Relaxed structures from a DFT study of Ti substituting for Si at the coincidence interface of C54 TiSi2(001) with Ta-terminated WC-type TaN(0001)

They can include metastable forms and reference structures, such as a clean host or a free molecule. Learned potentials proposed many of the starting structures, and made any amorphous part.

A slab (N57Si84Ta76Ti42), relaxed in r2SCAN with the first 59 atoms held:
259
Lattice="11.873 4.1324 0 2.3153 12.3972 0 0 0 34.83" pbc="T T F"
N 11.844 4.145 13.745
N 8.96 4.377 13.738
N 6.085 4.59 13.733
N 10.556 6.762 13.746
N 7.686 6.989 13.722
N 4.837 7.207 13.717
N 1.982 7.398 13.747
N 12.201 9.172 13.735
N 6.466 9.595 13.705
N 3.54 9.807 13.711
N 9.671 14.342 13.713
N 4.454 2.196 13.775
N 1.575 2.393 13.783
N 3.201 4.788 13.755
N 9.325 9.377 13.777
N 10.945 11.767 13.788
N 8.063 11.978 13.762
N 5.159 12.203 13.761
N 12.563 14.166 13.763
Ta 7.452 3.585 15.12
Ta 4.952 8.907 15.101
Ta 4.6 3.892 15.247
Ta 1.677 4.059 15.21
Ta 11.893 5.793 15.221
Ta 8.993 6.063 15.205
Ta 6.201 6.26 15.228
Ta 3.402 6.442 15.21
Ta 10.73 8.451 15.205
Ta 7.803 8.623 15.22
Ta 2.095 9.028 15.248
Ta 12.369 10.837 15.216
Ta 6.556 11.261 15.179
Ta 3.634 11.432 15.209
Ta 11.091 13.462 15.218
Ta 8.157 13.649 15.183
Ta 2.965 1.464 15.34
Ta 9.436 11.041 15.331
Ta 12.641 15.888 15.252
Si 10.111 5.504 17.448
Si 2.297 7.098 17.423
Si 11.968 9.564 17.449
Si 7.32 9.838 17.435
Si 5.025 10.939 17.399
Si 9.688 13.972 17.405
Si 5.088 2.686 17.46
Si 5.08 5.472 17.479
Si 7.348 7.04 17.46
Si 12.4 7.008 17.458
Ti 7.539 4.386 17.619
Ti 4.884 8.118 17.614
Si 2.646 9.87 17.597
Si 12.076 15.005 17.581
Ti 2.792 4.176 17.679
Ti 9.619 8.371 17.657
Ti 11.904 12.332 17.666
Ti 2.766 12.532 17.655
Ti 7.364 12.45 17.655
Si 2.771 1.491 17.88
Si 9.625 11.016 17.877
Ta 2.973 1.469 6.51
Ta 7.47 3.642 6.503
Ta 4.588 3.86 6.507
Ta 1.707 4.078 6.51
Ta 11.966 5.819 6.509
Ta 9.086 6.036 6.504
Ta 6.204 6.253 6.501
Ta 3.323 6.47 6.504
Ta 10.701 8.429 6.508
Ta 7.821 8.647 6.503
Ta 4.939 8.864 6.5
Ta 2.058 9.081 6.504
Ta 12.316 10.82 6.508
Ta 9.436 11.039 6.509
Ta 6.555 11.258 6.506
Ta 3.674 11.475 6.506
Ta 11.05 13.43 6.507
Ta 8.169 13.648 6.508
Ta 12.666 15.823 6.506
N 4.471 2.192 7.983
N 1.591 2.411 7.985
N 11.849 4.152 7.981
N 8.969 4.368 7.977
N 6.086 4.585 7.976
N 3.206 4.802 7.981
N 10.585 6.762 7.981
N 7.704 6.979 7.975
N 4.822 7.195 7.974
N 1.941 7.413 7.979
N 12.2 9.153 7.983
N 9.32 9.373 7.981
N 6.439 9.59 7.975
N 3.556 9.807 7.976
N 10.934 11.763 7.983
N 8.055 11.981 7.982
N 5.172 12.2 7.981
N 12.549 14.155 7.979
N 9.668 14.371 7.98
Ta 2.971 1.469 9.411
Ta 7.468 3.642 9.397
Ta 4.586 3.858 9.404
Ta 1.706 4.077 9.408
Ta 11.964 5.819 9.407
Ta 9.084 6.036 9.399
Ta 6.204 6.253 9.395
Ta 3.322 6.469 9.399
Ta 10.7 8.429 9.405
Ta 7.821 8.647 9.398
Ta 4.939 8.864 9.392
Ta 2.058 9.08 9.4
Ta 12.316 10.82 9.406
Ta 9.436 11.039 9.409
Ta 6.554 11.258 9.401
Ta 3.672 11.475 9.402
Ta 11.05 13.429 9.404
Ta 8.168 13.647 9.404
Ta 12.665 15.823 9.402
N 4.823 7.195 10.845
N 6.442 9.592 10.847
N 3.555 9.808 10.849
N 4.466 2.191 10.867
N 1.59 2.409 10.869
N 11.846 4.152 10.86
N 8.968 4.368 10.852
N 6.084 4.584 10.852
N 3.205 4.799 10.859
N 10.582 6.762 10.859
N 7.703 6.98 10.851
N 1.944 7.412 10.858
N 12.2 9.154 10.862
N 9.322 9.376 10.861
N 10.935 11.761 10.865
N 8.057 11.98 10.861
N 5.171 12.204 10.863
N 12.551 14.155 10.859
N 9.668 14.368 10.854
Ta 2.965 1.468 12.334
Ta 7.467 3.639 12.291
Ta 4.583 3.855 12.313
Ta 1.704 4.075 12.317
Ta 11.957 5.819 12.316
Ta 9.082 6.037 12.303
Ta 6.201 6.252 12.294
Ta 3.327 6.464 12.304
Ta 10.699 8.433 12.312
Ta 7.825 8.654 12.299
Ta 4.942 8.866 12.281
Ta 2.059 9.081 12.308
Ta 12.321 10.821 12.314
Ta 9.443 11.039 12.332
Ta 6.557 11.261 12.303
Ta 3.67 11.477 12.304
Ta 11.054 13.424 12.311
Ta 8.168 13.643 12.307
Ta 12.662 15.821 12.311
Ti 3.793 6.249 19.625
Ti 8.616 6.259 19.618
Si 8.684 3.515 19.706
Si 10.971 4.834 19.712
Si 1.407 4.877 19.691
Si 6.185 4.853 19.695
Si 11 7.626 19.669
Si 6.231 7.656 19.7
Si 3.723 8.984 19.709
Ti 6.154 10.376 19.705
Si 13.293 11.802 19.72
Ti 8.563 14.524 19.719
Ti 1.46 2.144 19.799
Si 3.917 3.479 19.787
Si 8.487 9.029 19.776
Ti 10.944 10.357 19.793
Si 3.852 11.772 19.791
Si 8.533 11.795 19.834
Si 6.189 13.103 19.837
Si 10.862 13.125 19.8
Ti 13.296 14.517 19.767
Si 8.542 4.881 21.826
Ti 10.966 6.253 21.839
Si 3.858 7.623 21.839
Si 8.607 7.63 21.842
Si 1.463 0.721 21.888
Ti 3.855 2.125 21.926
Si 1.505 3.546 21.888
Si 6.267 3.537 21.875
Si 3.792 4.876 21.856
Ti 1.439 6.253 21.856
Ti 6.197 6.252 21.86
Si 6.123 8.968 21.867
Si 10.902 8.956 21.88
Ti 3.803 10.354 21.885
Ti 8.54 10.375 21.921
Si 6.204 11.743 21.918
Si 10.937 11.775 21.886
Si 13.27 13.124 21.867
Si 8.503 13.153 21.92
Ti 10.909 14.546 21.882
Si 13.319 15.91 21.864
Si 0.303 1.449 23.958
Si 2.612 2.82 24.018
Si 7.364 2.806 24.033
Ti 5.023 4.186 24.013
Ti 9.775 4.193 23.971
Si 2.673 5.588 24.003
Si 7.412 5.569 24.018
Si 4.988 6.945 24.029
Si 9.732 6.915 23.975
Ti 2.618 8.304 23.981
Ti 7.384 8.329 23.994
Ti 12.137 8.318 24.002
Si 5.034 9.688 24.048
Si 9.792 9.686 24.004
Si 2.574 11.058 23.963
Si 12.091 11.055 23.965
Ti 4.967 12.442 24.017
Ti 9.738 12.45 24.012
Si 12.132 13.839 23.962
Si 7.32 11.061 24.053
Si 7.386 13.841 24.056
Si 2.647 1.458 26.124
Si 9.834 5.534 26.107
Si 4.901 5.562 26.108
Si 12.129 6.915 26.108
Si 7.493 6.963 26.079
Si 2.646 9.72 26.088
Si 12.139 9.719 26.113
Si 9.716 11.035 26.123
Ti 2.592 12.444 26.074
Ti 12.115 12.454 26.074
Si 12.054 15.191 26.096
Si 5.003 2.813 26.207
Ti 2.641 4.194 26.187
Ti 7.385 4.196 26.211
Si 2.567 6.967 26.15
Ti 9.751 8.31 26.151
Si 7.394 9.708 26.203
Si 4.921 11.065 26.178
Ti 7.349 12.455 26.224
Si 9.764 13.819 26.155
Ti 5.012 8.306 26.26
Si 6.275 6.157 27.948
Si 8.699 3.446 28.226
Si 1.305 4.921 28.227
Ti 8.785 6.294 28.245
Si 11.089 7.675 28.201
Si 10.946 13.075 28.241
Si 5.973 13.313 28.25
Ti 13.245 14.496 28.228
Ti 1.42 2.147 28.259
Si 4.05 3.517 28.334
Si 10.974 4.761 28.253
Ti 3.718 6.257 28.304
Si 3.511 9.011 28.272
Si 8.42 9.017 28.331
Ti 10.947 10.375 28.27
Ti 6.163 10.5 28.307
Si 8.714 11.642 28.256
Si 3.72 11.83 28.285
Si 13.222 11.788 28.28
Ti 8.542 14.361 28.28
Si 5.51 8.136 29.035

A slab (N57Si83Ta76Ti43), relaxed in r2SCAN with the first 59 atoms held:
259
Lattice="11.873 4.1324 0 2.3153 12.3972 0 0 0 34.83" pbc="T T F"
N 11.844 4.145 13.745
N 8.96 4.377 13.738
N 6.085 4.59 13.733
N 10.556 6.762 13.746
N 7.686 6.989 13.722
N 4.837 7.207 13.717
N 1.982 7.398 13.747
N 12.201 9.172 13.735
N 6.466 9.595 13.705
N 3.54 9.807 13.711
N 9.671 14.342 13.713
N 4.454 2.196 13.775
N 1.575 2.393 13.783
N 3.201 4.788 13.755
N 9.325 9.377 13.777
N 10.945 11.767 13.788
N 8.063 11.978 13.762
N 5.159 12.203 13.761
N 12.563 14.166 13.763
Ta 7.452 3.585 15.12
Ta 4.952 8.907 15.101
Ta 4.6 3.892 15.247
Ta 1.677 4.059 15.21
Ta 11.893 5.793 15.221
Ta 8.993 6.063 15.205
Ta 6.201 6.26 15.228
Ta 3.402 6.442 15.21
Ta 10.73 8.451 15.205
Ta 7.803 8.623 15.22
Ta 2.095 9.028 15.248
Ta 12.369 10.837 15.216
Ta 6.556 11.261 15.179
Ta 3.634 11.432 15.209
Ta 11.091 13.462 15.218
Ta 8.157 13.649 15.183
Ta 2.965 1.464 15.34
Ta 9.436 11.041 15.331
Ta 12.641 15.888 15.252
Si 10.111 5.504 17.448
Si 2.297 7.098 17.423
Si 11.968 9.564 17.449
Si 7.32 9.838 17.435
Si 5.025 10.939 17.399
Si 9.688 13.972 17.405
Si 5.088 2.686 17.46
Si 5.08 5.472 17.479
Si 7.348 7.04 17.46
Si 12.4 7.008 17.458
Ti 7.539 4.386 17.619
Ti 4.884 8.118 17.614
Si 2.646 9.87 17.597
Si 12.076 15.005 17.581
Ti 2.792 4.176 17.679
Ti 9.619 8.371 17.657
Ti 11.904 12.332 17.666
Ti 2.766 12.532 17.655
Ti 7.364 12.45 17.655
Si 2.771 1.491 17.88
Si 9.625 11.016 17.877
Ta 2.973 1.469 6.51
Ta 7.47 3.642 6.503
Ta 4.588 3.86 6.507
Ta 1.707 4.078 6.51
Ta 11.966 5.819 6.509
Ta 9.086 6.036 6.504
Ta 6.204 6.253 6.501
Ta 3.323 6.47 6.504
Ta 10.701 8.429 6.508
Ta 7.821 8.647 6.503
Ta 4.939 8.864 6.5
Ta 2.058 9.081 6.504
Ta 12.316 10.82 6.508
Ta 9.436 11.039 6.509
Ta 6.555 11.258 6.506
Ta 3.674 11.475 6.506
Ta 11.05 13.43 6.507
Ta 8.169 13.648 6.508
Ta 12.666 15.823 6.506
N 4.471 2.192 7.983
N 1.591 2.411 7.985
N 11.849 4.152 7.981
N 8.969 4.368 7.977
N 6.086 4.585 7.976
N 3.206 4.802 7.981
N 10.585 6.762 7.981
N 7.704 6.979 7.975
N 4.822 7.195 7.974
N 1.941 7.413 7.979
N 12.2 9.153 7.983
N 9.32 9.373 7.981
N 6.439 9.59 7.975
N 3.556 9.807 7.976
N 10.934 11.763 7.983
N 8.055 11.981 7.982
N 5.172 12.2 7.981
N 12.549 14.155 7.979
N 9.668 14.371 7.98
Ta 2.971 1.469 9.411
Ta 7.468 3.642 9.397
Ta 4.586 3.859 9.404
Ta 1.706 4.077 9.408
Ta 11.964 5.819 9.407
Ta 9.084 6.036 9.399
Ta 6.204 6.253 9.395
Ta 3.322 6.469 9.399
Ta 10.7 8.429 9.405
Ta 7.821 8.647 9.398
Ta 4.939 8.864 9.392
Ta 2.058 9.08 9.4
Ta 12.316 10.82 9.406
Ta 9.436 11.039 9.409
Ta 6.554 11.258 9.401
Ta 3.672 11.475 9.402
Ta 11.05 13.429 9.404
Ta 8.168 13.647 9.404
Ta 12.665 15.823 9.402
N 4.823 7.195 10.845
N 6.442 9.592 10.847
N 3.555 9.808 10.849
N 4.466 2.191 10.867
N 1.59 2.409 10.869
N 11.846 4.152 10.86
N 8.968 4.368 10.852
N 6.084 4.584 10.852
N 3.205 4.799 10.859
N 10.582 6.762 10.859
N 7.703 6.98 10.851
N 1.944 7.412 10.858
N 12.2 9.154 10.862
N 9.322 9.376 10.861
N 10.935 11.761 10.865
N 8.057 11.98 10.861
N 5.171 12.204 10.863
N 12.551 14.155 10.859
N 9.668 14.368 10.854
Ta 2.965 1.468 12.335
Ta 7.467 3.639 12.291
Ta 4.583 3.856 12.313
Ta 1.704 4.075 12.317
Ta 11.957 5.819 12.316
Ta 9.082 6.037 12.303
Ta 6.2 6.252 12.294
Ta 3.327 6.464 12.304
Ta 10.699 8.433 12.312
Ta 7.825 8.654 12.299
Ta 4.942 8.866 12.281
Ta 2.059 9.081 12.308
Ta 12.321 10.821 12.314
Ta 9.443 11.039 12.332
Ta 6.557 11.261 12.303
Ta 3.67 11.477 12.304
Ta 11.054 13.424 12.312
Ta 8.168 13.643 12.307
Ta 12.662 15.821 12.311
Ti 3.794 6.25 19.619
Ti 8.613 6.258 19.613
Si 8.686 3.518 19.704
Si 10.972 4.844 19.719
Si 1.403 4.876 19.699
Si 6.183 4.852 19.689
Si 11.003 7.628 19.68
Si 6.228 7.669 19.705
Si 3.728 8.989 19.703
Ti 6.154 10.377 19.695
Si 13.293 11.799 19.723
Ti 8.566 14.523 19.716
Ti 1.461 2.149 19.805
Si 3.917 3.484 19.786
Si 8.483 9.028 19.772
Ti 10.945 10.355 19.795
Si 3.846 11.782 19.798
Si 8.532 11.793 19.832
Si 6.198 13.115 19.832
Si 10.865 13.119 19.805
Ti 13.299 14.521 19.77
Si 3.785 4.88 21.849
Si 8.547 4.885 21.829
Ti 6.202 6.248 21.844
Si 3.855 7.628 21.831
Si 8.615 7.626 21.832
Si 1.456 0.728 21.905
Ti 3.851 2.13 21.922
Si 1.51 3.546 21.904
Si 6.272 3.534 21.87
Ti 1.438 6.249 21.875
Ti 10.967 6.256 21.867
Si 6.098 8.986 21.874
Si 10.895 8.958 21.894
Ti 3.796 10.363 21.877
Ti 8.541 10.374 21.917
Si 6.183 11.755 21.889
Si 10.947 11.774 21.897
Si 13.273 13.126 21.866
Si 8.518 13.155 21.913
Ti 10.917 14.55 21.874
Si 13.313 15.91 21.873
Si 0.309 1.456 24.011
Si 7.388 2.809 24.027
Ti 5.01 4.193 23.992
Ti 9.783 4.204 23.974
Si 2.663 5.558 24.043
Si 7.43 5.557 24.006
Si 4.969 6.923 23.974
Si 9.719 6.938 24.016
Ti 2.619 8.297 23.967
Ti 7.377 8.302 23.958
Ti 12.13 8.318 24.017
Si 9.775 9.678 24.031
Si 12.073 11.035 23.993
Si 2.594 11.1 23.993
Si 7.322 11.119 24.012
Ti 4.981 12.43 24.025
Ti 9.736 12.448 24.023
Si 12.138 13.841 23.958
Si 7.371 13.85 24.032
Si 2.61 2.779 24.057
Si 5.007 9.765 24.094
Si 2.846 9.806 26.001
Si 7.238 9.795 25.978
Si 2.651 1.33 26.145
Si 5.178 2.826 26.076
Si 9.813 5.547 26.14
Si 7.339 6.941 26.111
Si 12.089 6.942 26.131
Si 2.571 6.969 26.137
Ti 4.981 8.239 26.147
Si 12.128 9.696 26.148
Ti 12.177 12.473 26.079
Si 12.205 15.177 26.087
Ti 2.636 4.149 26.227
Ti 7.431 4.183 26.224
Si 4.995 5.561 26.174
Ti 9.668 8.33 26.244
Si 9.657 11.031 26.153
Ti 2.595 12.491 26.18
Ti 7.459 12.527 26.192
Si 9.872 13.816 26.152
Ti 4.918 11.158 27.172
Si 3.909 2.461 28.06
Ti 1.413 2.069 28.238
Si 8.878 3.293 28.249
Ti 8.517 6.139 28.227
Ti 13.528 14.404 28.151
Si 5.791 4.806 28.315
Si 10.804 4.841 28.327
Si 1.321 4.979 28.251
Ti 3.746 6.485 28.267
Si 6.225 7.293 28.284
Si 11.123 7.561 28.333
Ti 10.842 10.31 28.268
Si 8.92 11.971 28.345
Si 11.079 13.096 28.327
Ti 8.708 14.561 28.255
Ti 7.181 9.914 28.424
Si 13.139 11.711 28.352
Si 4.656 8.982 28.662
Si 6.688 12.543 28.748
Si 3.225 12.099 28.947
Si 9.166 8.47 29

A slab (N57Si84Ta76Ti42), relaxed in r2SCAN with the first 59 atoms held:
259
Lattice="11.873 4.1324 0 2.3153 12.3972 0 0 0 34.83" pbc="T T F"
N 11.844 4.145 13.745
N 8.96 4.377 13.738
N 6.085 4.59 13.733
N 10.556 6.762 13.746
N 7.686 6.989 13.722
N 4.837 7.207 13.717
N 1.982 7.398 13.747
N 12.201 9.172 13.735
N 6.466 9.595 13.705
N 3.54 9.807 13.711
N 9.671 14.342 13.713
N 4.454 2.196 13.775
N 1.575 2.393 13.783
N 3.201 4.788 13.755
N 9.325 9.377 13.777
N 10.945 11.767 13.788
N 8.063 11.978 13.762
N 5.159 12.203 13.761
N 12.563 14.166 13.763
Ta 7.452 3.585 15.12
Ta 4.952 8.907 15.101
Ta 4.6 3.892 15.247
Ta 1.677 4.059 15.21
Ta 11.893 5.793 15.221
Ta 8.993 6.063 15.205
Ta 6.201 6.26 15.228
Ta 3.402 6.442 15.21
Ta 10.73 8.451 15.205
Ta 7.803 8.623 15.22
Ta 2.095 9.028 15.248
Ta 12.369 10.837 15.216
Ta 6.556 11.261 15.179
Ta 3.634 11.432 15.209
Ta 11.091 13.462 15.218
Ta 8.157 13.649 15.183
Ta 2.965 1.464 15.34
Ta 9.436 11.041 15.331
Ta 12.641 15.888 15.252
Si 10.111 5.504 17.448
Si 2.297 7.098 17.423
Si 11.968 9.564 17.449
Si 7.32 9.838 17.435
Si 5.025 10.939 17.399
Si 9.688 13.972 17.405
Si 5.088 2.686 17.46
Si 5.08 5.472 17.479
Si 7.348 7.04 17.46
Si 12.4 7.008 17.458
Ti 7.539 4.386 17.619
Ti 4.884 8.118 17.614
Si 2.646 9.87 17.597
Si 12.076 15.005 17.581
Ti 2.792 4.176 17.679
Ti 9.619 8.371 17.657
Ti 11.904 12.332 17.666
Ti 2.766 12.532 17.655
Ti 7.364 12.45 17.655
Si 2.771 1.491 17.88
Si 9.625 11.016 17.877
Ta 2.973 1.469 6.51
Ta 7.47 3.642 6.503
Ta 4.588 3.86 6.507
Ta 1.707 4.078 6.51
Ta 11.966 5.819 6.509
Ta 9.086 6.036 6.504
Ta 6.204 6.253 6.501
Ta 3.323 6.47 6.504
Ta 10.701 8.429 6.508
Ta 7.821 8.647 6.503
Ta 4.939 8.864 6.5
Ta 2.058 9.081 6.504
Ta 12.316 10.82 6.508
Ta 9.436 11.039 6.509
Ta 6.555 11.258 6.506
Ta 3.674 11.475 6.506
Ta 11.05 13.43 6.507
Ta 8.169 13.648 6.508
Ta 12.666 15.823 6.506
N 4.471 2.192 7.983
N 1.591 2.411 7.985
N 11.849 4.152 7.981
N 8.969 4.368 7.977
N 6.086 4.585 7.976
N 3.206 4.802 7.981
N 10.585 6.762 7.981
N 7.704 6.979 7.975
N 4.822 7.195 7.974
N 1.941 7.413 7.979
N 12.2 9.153 7.983
N 9.32 9.373 7.981
N 6.439 9.59 7.975
N 3.556 9.807 7.976
N 10.934 11.763 7.983
N 8.055 11.981 7.982
N 5.172 12.2 7.981
N 12.549 14.155 7.979
N 9.668 14.371 7.98
Ta 2.971 1.469 9.411
Ta 7.468 3.642 9.397
Ta 4.586 3.859 9.404
Ta 1.706 4.077 9.408
Ta 11.964 5.819 9.407
Ta 9.084 6.036 9.399
Ta 6.204 6.253 9.395
Ta 3.322 6.469 9.399
Ta 10.7 8.429 9.405
Ta 7.821 8.647 9.398
Ta 4.939 8.864 9.392
Ta 2.058 9.08 9.4
Ta 12.316 10.82 9.406
Ta 9.436 11.039 9.409
Ta 6.554 11.258 9.401
Ta 3.672 11.475 9.401
Ta 11.05 13.429 9.404
Ta 8.168 13.647 9.404
Ta 12.665 15.823 9.402
N 4.823 7.195 10.845
N 6.442 9.592 10.847
N 3.555 9.808 10.849
N 4.466 2.191 10.867
N 1.59 2.409 10.869
N 11.846 4.152 10.86
N 8.968 4.368 10.852
N 6.084 4.584 10.852
N 3.205 4.799 10.859
N 10.582 6.762 10.859
N 7.703 6.98 10.851
N 1.944 7.412 10.858
N 12.2 9.154 10.862
N 9.322 9.376 10.861
N 10.935 11.761 10.865
N 8.057 11.98 10.861
N 5.171 12.204 10.863
N 12.551 14.155 10.859
N 9.668 14.368 10.855
Ta 2.965 1.468 12.335
Ta 7.467 3.639 12.291
Ta 4.583 3.856 12.313
Ta 1.704 4.075 12.317
Ta 11.957 5.819 12.316
Ta 9.082 6.037 12.303
Ta 6.2 6.252 12.294
Ta 3.327 6.464 12.304
Ta 10.699 8.433 12.312
Ta 7.825 8.654 12.299
Ta 4.942 8.866 12.281
Ta 2.059 9.081 12.308
Ta 12.321 10.821 12.314
Ta 9.443 11.039 12.332
Ta 6.557 11.261 12.303
Ta 3.67 11.477 12.304
Ta 11.054 13.424 12.311
Ta 8.168 13.643 12.307
Ta 12.662 15.821 12.311
Ti 3.793 6.247 19.626
Ti 8.613 6.256 19.613
Si 8.681 3.511 19.701
Si 6.182 4.848 19.69
Si 10.97 4.835 19.713
Si 1.406 4.87 19.696
Si 11 7.626 19.668
Si 6.228 7.66 19.697
Si 3.726 8.987 19.709
Ti 6.154 10.38 19.705
Si 13.294 11.799 19.72
Ti 8.562 14.522 19.717
Ti 1.458 2.142 19.804
Si 3.914 3.476 19.79
Si 8.49 9.034 19.77
Ti 10.948 10.355 19.788
Si 3.853 11.777 19.798
Si 8.534 11.797 19.832
Si 6.188 13.107 19.839
Si 10.863 13.123 19.799
Ti 13.298 14.516 19.771
Si 8.547 4.878 21.817
Ti 6.196 6.249 21.844
Ti 10.973 6.25 21.839
Si 3.857 7.622 21.84
Si 8.598 7.63 21.825
Si 1.453 0.72 21.902
Ti 3.852 2.122 21.936
Si 1.511 3.542 21.896
Si 6.263 3.534 21.874
Si 3.789 4.873 21.857
Ti 1.442 6.25 21.862
Si 6.122 8.973 21.865
Si 10.901 8.955 21.871
Ti 3.797 10.36 21.887
Ti 8.534 10.382 21.918
Si 6.203 11.748 21.92
Si 10.943 11.774 21.883
Si 13.277 13.122 21.87
Si 8.5 13.153 21.918
Ti 10.911 14.542 21.875
Si 13.318 15.908 21.871
Si 9.729 6.922 23.939
Si 0.299 1.455 23.992
Si 7.36 2.785 24.01
Ti 5.008 4.189 24.013
Ti 9.767 4.19 23.972
Si 2.669 5.566 24.024
Si 7.415 5.556 23.976
Si 4.968 6.925 24.001
Ti 2.623 8.309 23.982
Ti 7.394 8.322 23.983
Ti 12.127 8.314 23.998
Si 5.04 9.699 24.022
Si 9.794 9.709 23.974
Si 2.576 11.079 23.989
Si 12.1 11.055 23.968
Ti 4.976 12.435 24.027
Ti 9.743 12.456 24.007
Si 12.14 13.838 23.958
Si 2.615 2.805 24.055
Si 7.325 11.072 24.075
Si 7.364 13.819 24.078
Si 2.541 1.407 26.109
Si 5.137 2.821 26.129
Si 9.789 5.579 26.087
Si 7.389 6.913 26.091
Si 2.59 6.955 26.137
Si 12.084 6.961 26.125
Ti 9.765 8.315 26.073
Si 2.632 9.722 26.097
Si 12.172 9.713 26.113
Si 9.704 11.037 26.109
Ti 2.604 12.448 26.147
Ti 12.111 12.449 26.073
Si 12.086 15.187 26.092
Ti 2.655 4.184 26.222
Ti 7.399 4.185 26.172
Si 5.039 5.567 26.189
Ti 5.005 8.308 26.193
Si 7.434 9.688 26.174
Si 4.96 11.047 26.21
Si 9.787 13.806 26.165
Ti 7.343 12.456 26.284
Si 3.763 2.213 27.971
Si 8.733 3.448 28.213
Si 10.82 4.825 28.19
Si 1.347 4.933 28.237
Ti 8.611 6.214 28.233
Si 6.381 7.454 28.224
Si 3.646 9.128 28.231
Ti 10.984 10.4 28.246
Si 13.292 11.823 28.23
Ti 13.283 14.525 28.247
Ti 1.249 2.07 28.267
Si 5.99 4.861 28.319
Ti 3.819 6.415 28.265
Si 10.934 7.734 28.258
Si 8.631 8.926 28.281
Ti 6.19 10.258 28.305
Si 3.921 11.743 28.336
Si 8.856 11.762 28.294
Si 11.012 13.114 28.285
Ti 8.639 14.518 28.313
Si 6.848 12.622 29.044
